Relaxed structures from a DFT study of interstitial O near the interface of SiO2 on Si3N4

They can include metastable forms and reference structures, such as a clean host or a free molecule. Learned potentials proposed many of the starting structures, and made any amorphous part.

A periodic cell (H11N81O76Si97, charge +1, net moment 1 μB), relaxed in r2SCAN:
265
Lattice="11.3 0 0 0 11.3 0 0.0291 0.0511 25.4063" pbc="T T T"
O 6.307 10.149 0.119
Si 6.88 8.629 0.216
N 1.833 6.494 0.32
Si 3.22 9.743 0.289
O 10.525 10.589 0.309
O 9.003 5.905 0.362
N 10.734 7.875 0.401
Si 9.653 2.251 0.663
O 4.992 5.938 0.786
N 4.197 8.376 0.786
O 11.099 2.951 0.938
N 1.688 9.276 0.878
Si 1.171 2.019 1.045
Si 6.126 4.816 1.069
N 3.781 11.151 1.086
N 8.315 3.092 1.257
Si 3.494 3.84 1.305
Si 5.518 10.915 1.267
Si 10.029 6.631 1.374
N 6.28 1.041 1.607
O 2.571 2.553 1.663
N 5.101 3.522 1.715
N 9.284 0.869 1.819
N 6.638 7.97 1.806
N 11.246 5.534 1.949
Si 1.568 6.155 1.938
Si 10.641 11.121 1.866
Si 7.793 1.594 2.049
N 0.699 0.879 2.205
N 2.747 4.98 2.33
Si 5.039 8.416 2.342
N 7.124 5.29 2.416
Si 1.326 9.193 2.575
Si 5.534 2.163 2.706
Si 8.061 3.903 2.757
N 5.219 10.05 2.788
Si 7.413 6.936 2.92
N 9.17 7.12 2.873
H 10.288 9.051 2.923
N 11.001 9.772 2.854
Si 3.769 11.006 2.876
N 1.518 7.546 3.076
N 7.102 2.556 3.393
Si 11.029 4.632 3.378
H 3.663 6.855 3.434
N 2.404 10.171 3.542
N 4.317 1.257 3.607
N 0.905 3.425 3.715
N 9.541 3.885 3.657
N 4.412 7.49 3.665
Si 0.716 1.694 3.803
Si 2.413 4.232 3.828
H 9.716 1.803 4.013
N 10.474 1.29 4.43
Si 9.691 6.746 4.503
N 11.187 6.007 4.596
N 6.844 7.369 4.563
Si 1.372 6.905 4.715
N 2.417 5.631 4.754
N 1.946 1.131 4.902
N 3.485 3.502 4.958
Si 3.515 1.833 5.05
H 7.548 2.551 5.061
N 8.508 5.566 5.125
Si 5.254 7.225 5.129
Si 1.891 10.706 5.121
Si 9.193 4.069 5.375
N 0.315 10.399 5.689
Si 10.274 0.317 5.755
N 8.212 2.775 5.831
N 9.278 7.802 5.816
Si 3.349 4.952 5.946
Si 7.81 6.849 5.896
N 4.876 5.694 5.998
N 1.881 7.638 6.241
N 8.895 10.686 6.236
H 11.094 4.891 6.296
N 3.053 10.14 6.32
N 5.067 8.285 6.544
N 4.127 1.505 6.646
N 10.368 4.244 6.582
Si 3.356 8.491 6.819
Si 9.27 9.083 6.87
H 5.487 10.656 6.955
Si 4.125 11.151 7.198
N 10.671 0.854 7.304
Si 7.617 2.715 7.379
N 2.412 5.058 7.433
Si 5.802 5.331 7.402
N 7.027 6.581 7.383
Si 0.28 10.616 7.392
N 6.119 3.615 7.516
N 6.932 1.086 7.684
N 7.67 9.185 7.727
Si 7.956 10.897 7.69
Si 1.887 6.706 7.768
Si 6.318 8.142 7.848
Si 4.801 2.514 7.906
N 10.687 9.261 7.972
N 1.516 0.166 8.209
Si 10.402 3.796 8.199
N 0.726 3.084 8.307
N 3.194 7.65 8.352
Si 0.435 1.452 8.46
N 8.961 2.827 8.465
N 5.92 1.289 8.559
Si 2.16 3.911 8.701
N 4.936 5.512 8.853
N 0.627 6.89 8.951
N 3.933 10.911 8.95
N 3.537 2.884 9.052
N 8.703 11.293 9.157
Si 0.166 8.524 9.307
Si 4.312 6.97 9.473
N 5.628 8.101 9.476
Si 9.266 1.571 9.608
N 10.317 4.8 9.571
H 5.341 4.948 9.592
Si 2.334 10.964 9.586
Si 5.249 0.257 9.781
N 1.552 9.492 9.925
N 10.913 1.275 9.992
H 9.428 4.821 10.047
N 1.799 4.746 10.185
Si 0.324 5.671 10.218
N 6.424 10.534 10.32
Si 3.421 2.196 10.716
Si 7.949 11.211 10.688
N 2.115 1.035 10.768
O 4.771 1.304 10.898
N 10.775 8.566 10.88
Si 5.872 9.022 10.904
N 8.285 1.628 11
N 3.863 6.469 11.07
H 8.723 6.838 11.128
Si 0.435 0.859 11.434
Si 2.941 5.006 11.435
Si 1.011 9.157 11.511
N 11.173 6.167 11.846
Si 9.906 7.402 11.793
N 3.592 3.46 11.866
N 4.451 9.134 11.93
O 7.049 8.688 11.987
N 8.631 10.788 12.224
N 0.744 10.629 12.302
Si 3.707 7.622 12.35
N 1.966 7.999 12.419
Si 8.958 1.21 12.521
N 10.652 1.639 12.636
O 2.229 5.431 12.839
O 5.556 4.709 12.998
Si 1.108 6.587 12.978
Si 7.4 9.93 13.036
N 6.038 11.046 13.072
N 9.573 8.086 13.329
Si 4.556 10.22 13.339
Si 4.476 3.529 13.39
H 10.178 8.88 13.522
O 3.153 11.036 13.472
O 7.951 1.649 13.725
O 5.315 2.216 13.745
N 4.6 7.041 13.785
Si 1.58 10.714 13.796
O 7.407 6.727 13.923
Si 6.433 1.119 14.031
Si 5.957 5.951 13.964
Si 0.047 1.92 14.164
O 1.156 3.088 14.198
O 0.76 6.851 14.546
Si 8.376 7.908 14.546
O 0.849 0.581 14.6
O 3.545 3.779 14.726
O 1.376 9.411 14.701
N 7.541 9.419 14.673
N 4.798 9.54 14.925
O 10.222 2.234 15.253
Si 4.449 7.914 15.274
O 6.142 5.159 15.375
O 6.359 0.487 15.532
Si 2.174 3.285 15.47
Si 1.44 8.005 15.487
Si 6.25 10.149 15.676
O 2.971 7.637 15.835
O 9.08 7.736 15.984
O 2.357 1.849 16.255
O 5.558 7.401 16.363
O 1.442 4.342 16.498
Si 10.199 1.978 16.848
Si 6.26 5.976 16.764
O 10.405 5.733 16.86
O 0.747 8.201 16.919
O 8.701 1.522 17.161
O 0.034 0.919 17.267
Si 9.242 6.772 17.273
O 6.124 9.911 17.282
Si 1.641 0.863 17.387
O 7.747 6.123 17.389
Si 0.138 4.643 17.46
O 1.933 10.542 17.472
O 10.548 3.318 17.652
O 5.387 5.133 17.786
Si 1.181 9.231 18.115
O 4.63 2.766 18.353
Si 7.919 1.776 18.544
O 7.221 3.24 18.556
Si 5.793 10.744 18.645
O 6.785 0.685 18.72
O 2.214 1.538 18.747
Si 5.743 3.885 18.737
O 9.636 7.501 18.677
O 11.064 9.705 18.746
O 4.333 0.13 18.766
O 0.55 5.139 18.926
Si 3.786 1.618 19.129
O 2.07 8.384 19.199
Si 9.949 8.844 19.551
O 9.002 1.505 19.704
O 8.535 9.586 19.767
O 6.001 9.828 19.971
O 5.702 4.57 20.194
O 3.831 6.553 20.212
Si 0.725 4.981 20.523
Si 2.503 7.464 20.486
O 3.907 2.103 20.665
O 1.824 3.807 20.716
Si 7.356 9.841 20.867
O 1.318 6.439 20.968
Si 4.825 5.594 21.087
O 10.585 8.739 21.053
Si 8.947 0.991 21.236
O 10.643 4.551 21.311
Si 3.119 3.237 21.502
O 7.652 11.322 21.51
O 10.232 0.07 21.576
O 2.895 8.468 21.711
O 8.946 2.404 22.037
O 3.963 4.541 21.982
O 5.803 6.51 21.969
O 7.284 8.697 22.012
Si 10.834 9.97 22.111
O 1.115 10.275 22.336
Si 10.033 3.538 22.463
O 2.652 2.444 22.806
Si 6.821 7.384 22.859
Si 2.19 9.228 22.939
O 11.274 2.66 22.993
O 8.105 6.473 23.267
O 10.126 9.484 23.478
Si 1.398 2.923 23.668
O 9.335 4.304 23.717
O 1.441 4.607 23.747
O 1.279 8.168 23.774
O 3.688 6.544 23.972
O 3.216 9.853 24.047
Si 8.335 5.356 24.429
N 6.122 7.779 24.377
Si 2.547 5.503 24.547
H 9.573 1.794 24.707
O 1.505 1.863 24.896
O 6.917 4.772 25.011
Si 4.706 7.17 25.107
Si 9.97 9.278 25.062
O 3.368 4.243 25.165
Si 1.091 8.004 25.362
O 8.455 8.894 25.35

A periodic cell (H11N81O76Si97, charge +2), relaxed in r2SCAN:
265
Lattice="11.3 0 0 0 11.3 0 0.0291 0.0511 25.4063" pbc="T T T"
O 6.301 10.143 0.108
Si 6.89 8.63 0.209
N 1.839 6.488 0.316
Si 3.221 9.742 0.272
O 10.55 10.586 0.306
O 8.998 5.908 0.368
N 10.74 7.875 0.403
Si 9.661 2.25 0.647
O 4.999 5.944 0.795
N 4.196 8.373 0.776
O 11.103 2.952 0.94
N 1.7 9.266 0.881
Si 1.175 2.021 1.038
Si 6.128 4.813 1.065
N 3.784 11.147 1.084
N 8.322 3.086 1.247
Si 3.499 3.837 1.302
Si 5.522 10.918 1.252
Si 10.033 6.631 1.37
N 6.284 1.038 1.603
O 2.575 2.55 1.665
N 5.106 3.52 1.717
N 9.291 0.864 1.81
N 6.639 7.976 1.811
Si 1.574 6.151 1.933
Si 10.652 11.122 1.858
Si 7.801 1.589 2.037
N 11.249 5.538 1.952
N 0.706 0.88 2.203
N 2.752 4.978 2.329
Si 5.035 8.408 2.333
N 7.126 5.285 2.416
Si 1.335 9.188 2.576
Si 5.542 2.163 2.703
Si 8.065 3.895 2.742
N 5.211 10.048 2.77
Si 7.418 6.927 2.913
N 9.17 7.115 2.881
H 10.295 9.055 2.925
N 11.011 9.773 2.853
Si 3.768 11.017 2.876
N 1.528 7.543 3.077
N 7.111 2.549 3.385
Si 11.03 4.638 3.379
H 3.661 6.856 3.43
N 2.411 10.172 3.54
N 4.324 1.256 3.607
N 0.905 3.43 3.718
N 9.535 3.899 3.655
N 4.417 7.484 3.661
Si 0.721 1.698 3.795
Si 2.416 4.233 3.826
H 9.712 1.778 3.984
N 10.477 1.295 4.426
Si 9.7 6.759 4.51
N 11.191 6.013 4.602
N 6.846 7.335 4.567
Si 1.377 6.905 4.714
N 2.421 5.631 4.755
N 1.95 1.132 4.896
N 3.487 3.502 4.958
Si 3.52 1.833 5.051
H 7.55 2.535 5.053
Si 5.25 7.203 5.126
Si 1.896 10.71 5.117
N 8.538 5.572 5.172
Si 9.195 4.048 5.37
Si 10.277 0.319 5.747
N 0.317 10.402 5.684
N 8.208 2.763 5.827
N 9.27 7.824 5.813
Si 3.344 4.945 5.949
Si 7.816 6.857 5.914
N 4.873 5.692 6.007
N 1.879 7.639 6.241
H 11.1 4.88 6.286
N 3.054 10.142 6.319
N 8.902 10.702 6.254
N 5.061 8.267 6.546
N 4.123 1.504 6.648
N 10.382 4.221 6.571
Si 3.342 8.497 6.819
Si 9.269 9.095 6.884
H 5.487 10.648 6.935
Si 4.128 11.153 7.2
N 10.69 0.861 7.289
Si 7.606 2.693 7.375
N 2.408 5.056 7.433
Si 5.805 5.324 7.412
N 7.024 6.583 7.393
Si 0.289 10.614 7.388
N 6.118 3.611 7.511
N 6.92 1.073 7.675
N 7.666 9.19 7.725
Si 7.937 10.909 7.695
Si 1.884 6.703 7.767
Si 4.8 2.508 7.914
Si 6.325 8.14 7.87
N 10.69 9.27 7.975
N 1.517 0.165 8.209
Si 10.394 3.795 8.199
N 0.718 3.086 8.314
N 3.194 7.652 8.352
Si 0.436 1.45 8.472
N 8.959 2.821 8.457
N 5.915 1.299 8.576
Si 2.162 3.914 8.709
N 4.931 5.511 8.855
N 0.626 6.891 8.948
N 3.937 10.906 8.949
N 3.533 2.883 9.055
N 8.7 11.295 9.16
Si 0.169 8.525 9.31
Si 4.311 6.968 9.484
N 5.627 8.101 9.483
Si 9.255 1.577 9.615
N 10.309 4.809 9.562
H 5.324 4.941 9.596
Si 2.339 10.969 9.59
Si 5.25 0.264 9.788
N 1.559 9.492 9.922
N 10.905 1.263 9.987
H 9.411 4.861 10.02
N 1.793 4.747 10.187
Si 0.318 5.673 10.221
N 6.424 10.533 10.315
Si 3.416 2.198 10.726
Si 7.943 11.213 10.698
N 2.104 1.041 10.761
O 4.756 1.295 10.91
N 10.781 8.57 10.879
Si 5.87 9.027 10.913
N 8.278 1.633 11.003
N 3.855 6.469 11.072
H 8.721 6.854 11.117
Si 0.43 0.855 11.442
Si 2.935 5.005 11.444
Si 1.017 9.156 11.517
N 11.168 6.174 11.842
Si 9.9 7.41 11.796
N 3.588 3.462 11.87
N 4.448 9.135 11.93
O 7.053 8.693 11.986
N 8.631 10.793 12.228
N 0.748 10.629 12.3
Si 3.709 7.623 12.357
N 1.966 7.997 12.417
Si 8.955 1.216 12.528
N 10.651 1.644 12.632
O 2.219 5.43 12.842
O 5.55 4.712 12.997
Si 1.103 6.589 12.983
Si 7.4 9.932 13.044
N 6.039 11.048 13.069
N 9.568 8.092 13.329
Si 4.556 10.224 13.343
Si 4.474 3.531 13.399
H 10.187 8.871 13.538
O 3.152 11.039 13.469
O 7.948 1.654 13.727
O 5.312 2.215 13.742
N 4.599 7.043 13.785
Si 1.582 10.717 13.802
O 7.404 6.73 13.917
Si 6.43 1.121 14.035
Si 5.957 5.95 13.966
Si 0.046 1.926 14.167
O 1.156 3.092 14.197
O 0.751 6.858 14.545
O 0.843 0.583 14.595
Si 8.373 7.905 14.55
O 3.542 3.782 14.729
O 1.376 9.409 14.695
N 7.537 9.418 14.677
N 4.798 9.54 14.925
O 10.216 2.235 15.251
Si 4.446 7.913 15.278
O 6.143 5.159 15.374
O 6.356 0.487 15.533
Si 2.172 3.287 15.475
Si 1.436 8.008 15.492
Si 6.247 10.15 15.685
O 2.966 7.636 15.832
O 9.081 7.734 15.983
O 2.354 1.848 16.252
O 5.559 7.401 16.36
O 1.439 4.344 16.5
Si 10.194 1.978 16.848
Si 6.259 5.975 16.767
O 10.406 5.735 16.862
O 0.742 8.206 16.92
O 8.697 1.519 17.161
O 0.032 0.92 17.262
Si 9.242 6.772 17.275
O 6.118 9.91 17.287
Si 1.637 0.865 17.388
O 7.746 6.124 17.389
Si 0.135 4.643 17.463
O 1.931 10.544 17.47
O 10.544 3.318 17.65
O 5.383 5.135 17.786
Si 1.178 9.236 18.117
O 4.626 2.767 18.348
Si 7.914 1.776 18.543
O 7.217 3.24 18.551
O 6.783 0.684 18.722
O 2.21 1.542 18.747
Si 5.739 3.884 18.733
O 9.634 7.504 18.678
O 11.063 9.71 18.749
Si 5.788 10.745 18.65
O 4.327 0.13 18.766
O 0.547 5.137 18.929
Si 3.783 1.619 19.127
O 2.069 8.384 19.198
Si 9.946 8.848 19.549
O 8.997 1.511 19.706
O 8.532 9.59 19.77
O 5.996 9.829 19.975
O 5.699 4.566 20.193
O 3.834 6.556 20.212
Si 0.724 4.983 20.525
Si 2.503 7.464 20.481
O 3.908 2.105 20.662
O 1.819 3.806 20.724
Si 7.353 9.846 20.866
O 1.32 6.44 20.97
Si 4.824 5.591 21.084
O 10.581 8.741 21.053
Si 8.94 0.996 21.237
O 10.643 4.555 21.319
Si 3.121 3.237 21.499
O 7.647 11.324 21.514
O 10.226 0.076 21.582
O 2.896 8.47 21.707
O 8.941 2.407 22.042
O 3.961 4.543 21.984
O 5.804 6.504 21.973
O 7.283 8.701 22.015
Si 10.827 9.974 22.105
O 1.108 10.28 22.34
Si 10.032 3.537 22.462
O 2.658 2.441 22.806
Si 6.826 7.382 22.848
Si 2.188 9.232 22.927
O 11.271 2.655 22.996
O 8.111 6.475 23.271
O 10.122 9.48 23.477
Si 1.398 2.914 23.658
O 9.342 4.3 23.728
O 1.442 4.598 23.754
O 1.285 8.17 23.772
O 3.694 6.539 23.969
O 3.215 9.858 24.04
Si 8.34 5.355 24.427
N 6.134 7.772 24.38
Si 2.553 5.494 24.539
H 9.586 1.784 24.695
O 1.509 1.858 24.894
O 6.919 4.772 25.013
Si 4.713 7.16 25.097
Si 9.978 9.279 25.057
O 3.382 4.243 25.165
Si 1.095 7.994 25.355
O 8.466 8.909 25.38

A periodic cell (H11N81O76Si97, charge -1, net moment 1 μB), relaxed in r2SCAN:
265
Lattice="11.3 0 0 0 11.3 0 0.0291 0.0511 25.4063" pbc="T T T"
O 6.299 10.144 0.122
Si 6.868 8.625 0.237
N 1.798 6.474 0.318
Si 3.214 9.728 0.29
O 10.494 10.599 0.313
O 8.993 5.915 0.361
N 10.717 7.868 0.402
Si 9.628 2.26 0.676
O 4.987 5.925 0.778
N 4.182 8.364 0.802
N 1.667 9.271 0.841
O 11.082 2.959 0.909
Si 1.145 2.02 1.047
Si 6.122 4.806 1.079
N 3.773 11.149 1.058
N 8.3 3.11 1.267
Si 3.476 3.83 1.308
Si 5.504 10.916 1.266
Si 10.008 6.632 1.403
N 6.26 1.046 1.594
O 2.556 2.536 1.646
N 5.085 3.517 1.71
N 9.254 0.878 1.814
N 6.627 7.968 1.819
Si 1.534 6.141 1.944
Si 10.611 11.135 1.879
N 11.211 5.523 1.971
Si 7.766 1.608 2.054
N 0.66 0.895 2.206
N 2.714 4.962 2.316
N 7.112 5.292 2.419
Si 5.028 8.416 2.369
Si 1.3 9.194 2.548
Si 5.511 2.159 2.715
Si 8.043 3.903 2.789
N 10.976 9.769 2.833
N 5.196 10.059 2.779
N 9.154 7.135 2.885
H 10.26 9.056 2.935
Si 3.745 11.027 2.862
Si 7.399 6.933 2.953
N 1.493 7.548 3.052
N 7.072 2.556 3.383
Si 10.987 4.637 3.427
H 3.619 6.887 3.455
N 2.365 10.197 3.467
N 4.293 1.266 3.609
N 0.876 3.434 3.717
N 9.504 3.873 3.701
N 4.407 7.475 3.675
Si 0.696 1.702 3.831
Si 2.386 4.238 3.837
H 9.699 1.829 4.133
N 10.469 1.27 4.466
Si 9.669 6.765 4.539
N 11.168 6.02 4.61
N 6.82 7.374 4.573
N 2.43 5.664 4.718
Si 1.356 6.918 4.711
N 1.945 1.13 4.883
N 3.429 3.505 4.974
Si 3.513 1.841 5.108
H 7.47 2.523 5.125
N 8.473 5.591 5.1
Si 1.89 10.699 5.081
Si 5.24 7.183 5.155
Si 9.088 4.072 5.434
N 0.345 10.372 5.694
Si 10.3 0.284 5.802
N 9.254 7.811 5.85
N 8.1 2.801 5.883
Si 7.788 6.855 5.927
Si 3.317 4.961 5.95
N 4.873 5.638 6.011
H 5.626 10.666 5.974
N 1.838 7.681 6.21
N 3.099 10.109 6.151
N 8.911 10.695 6.253
H 10.954 4.98 6.38
N 5.052 8.252 6.54
N 4.174 1.457 6.649
N 10.25 4.301 6.634
Si 3.348 8.507 6.778
Si 4.461 11.051 6.763
Si 9.23 9.122 6.904
N 10.787 0.804 7.332
N 2.266 5.123 7.341
Si 7.474 2.475 7.432
Si 5.786 5.228 7.44
N 6.991 6.54 7.393
Si 0.353 10.586 7.415
N 6.756 0.959 7.604
N 6.069 3.519 7.654
Si 1.815 6.741 7.722
N 7.615 9.197 7.69
Si 7.831 10.976 7.655
Si 6.304 8.124 7.852
N 10.693 9.255 7.964
Si 4.784 2.371 8.087
Si 10.284 3.738 8.218
N 1.617 0.098 8.312
N 0.622 3.082 8.287
N 3.169 7.625 8.3
N 8.925 2.71 8.433
N 4.284 10.523 8.391
Si 0.525 1.42 8.506
Si 1.998 4.001 8.603
N 3.336 3.059 8.836
N 4.88 5.5 8.851
N 0.523 6.842 8.886
N 8.688 11.206 9.148
Si 2.715 10.488 9.239
Si 0.151 8.481 9.27
Si 4.292 6.969 9.445
N 5.631 8.065 9.495
Si 9.273 1.475 9.555
N 10.219 4.773 9.598
H 5.218 4.9 9.595
Si 4.971 0.026 9.75
N 4.99 1.689 9.742
N 1.651 9.274 9.784
N 10.931 1.245 9.983
N 1.736 4.793 10.148
H 9.412 4.625 10.186
Si 0.239 5.66 10.192
Si 3.519 2.397 10.436
N 6.317 10.556 10.381
O 3.526 11.021 10.584
Si 7.863 11.238 10.628
N 10.84 8.633 10.876
Si 5.907 8.985 10.917
N 8.286 1.634 10.955
N 2.037 1.656 11.024
N 3.847 6.498 11.048
H 8.753 6.96 11.097
Si 2.934 5.04 11.346
Si 0.49 0.991 11.415
Si 1.126 9.191 11.406
N 3.811 3.598 11.68
N 11.154 6.208 11.828
Si 9.94 7.488 11.776
O 7.118 8.677 11.978
N 4.553 9.028 12.026
N 0.942 10.72 12.147
N 8.621 10.802 12.17
Si 3.733 7.582 12.372
N 2.001 8.024 12.416
Si 8.949 1.206 12.457
N 10.629 1.641 12.617
O 2.22 5.423 12.776
Si 1.121 6.606 12.926
O 5.707 4.718 13.022
Si 7.436 9.946 13.003
N 6.051 11.035 13.075
Si 4.551 3.57 13.254
N 9.623 8.13 13.341
Si 4.599 10.176 13.343
H 10.236 8.915 13.543
O 3.226 11.019 13.535
O 5.323 2.211 13.615
O 7.957 1.653 13.689
Si 1.636 10.747 13.714
N 4.605 6.977 13.844
Si 6.439 1.132 13.982
Si 6.012 5.957 14.002
O 7.442 6.772 13.986
Si 0.046 1.929 14.112
O 1.128 3.126 14.175
O 0.885 0.604 14.527
O 0.797 6.861 14.512
O 3.57 3.774 14.593
Si 8.425 7.964 14.551
O 1.321 9.452 14.628
N 7.597 9.473 14.665
N 4.859 9.519 14.943
O 10.23 2.213 15.227
Si 4.473 7.908 15.294
Si 2.213 3.306 15.377
O 6.204 5.169 15.421
Si 1.441 8.055 15.422
O 6.349 0.534 15.507
Si 6.292 10.188 15.646
O 2.967 7.721 15.828
O 9.126 7.792 16
O 2.4 1.875 16.191
O 5.547 7.398 16.427
O 1.504 4.359 16.452
Si 10.239 1.984 16.813
O 10.453 5.759 16.838
Si 6.306 6.001 16.795
O 0.744 8.252 16.866
O 0.085 0.936 17.237
O 8.749 1.53 17.175
Si 1.694 0.887 17.322
Si 9.297 6.805 17.263
O 6.204 9.954 17.266
Si 0.194 4.656 17.404
O 7.8 6.167 17.409
O 1.976 10.561 17.443
O 10.594 3.336 17.597
O 5.463 5.15 17.838
Si 1.209 9.25 18.071
O 4.708 2.773 18.368
Si 7.98 1.784 18.561
O 7.296 3.256 18.607
Si 5.848 10.764 18.627
O 6.83 0.713 18.747
O 2.272 1.564 18.684
O 9.707 7.512 18.681
O 11.11 9.73 18.747
O 4.382 0.142 18.754
Si 5.811 3.894 18.771
O 0.589 5.126 18.888
Si 3.83 1.629 19.109
O 2.09 8.378 19.156
Si 10.002 8.859 19.552
O 9.067 1.49 19.712
O 8.577 9.582 19.778
O 6.044 9.835 19.949
O 5.736 4.564 20.236
O 3.837 6.543 20.197
Si 0.729 4.976 20.489
Si 2.507 7.462 20.453
O 3.905 2.104 20.653
O 1.822 3.8 20.7
O 1.318 6.438 20.928
Si 7.385 9.838 20.864
Si 4.826 5.595 21.094
O 10.629 8.753 21.057
Si 8.978 0.991 21.249
O 10.643 4.552 21.279
Si 3.112 3.232 21.494
O 7.681 11.319 21.508
O 10.258 0.076 21.609
O 2.885 8.46 21.684
O 8.947 2.414 22.03
O 3.953 4.54 21.972
O 5.784 6.53 21.975
O 7.283 8.698 22.01
Si 10.857 9.97 22.137
O 1.136 10.275 22.361
Si 10.035 3.554 22.453
O 2.642 2.438 22.795
Si 6.808 7.394 22.874
Si 2.198 9.198 22.941
O 11.275 2.672 22.973
O 8.09 6.475 23.265
O 10.134 9.474 23.487
Si 1.394 2.924 23.669
O 9.334 4.328 23.695
O 1.442 4.607 23.727
O 1.274 8.136 23.755
O 3.676 6.542 23.981
O 3.235 9.809 24.038
Si 8.327 5.362 24.437
N 6.108 7.783 24.385
Si 2.536 5.498 24.556
H 9.534 1.817 24.713
O 1.486 1.862 24.891
O 6.909 4.77 25.006
Si 4.695 7.167 25.123
Si 9.958 9.276 25.079
O 3.352 4.232 25.16
O 8.438 8.886 25.329
Si 1.072 7.989 25.352
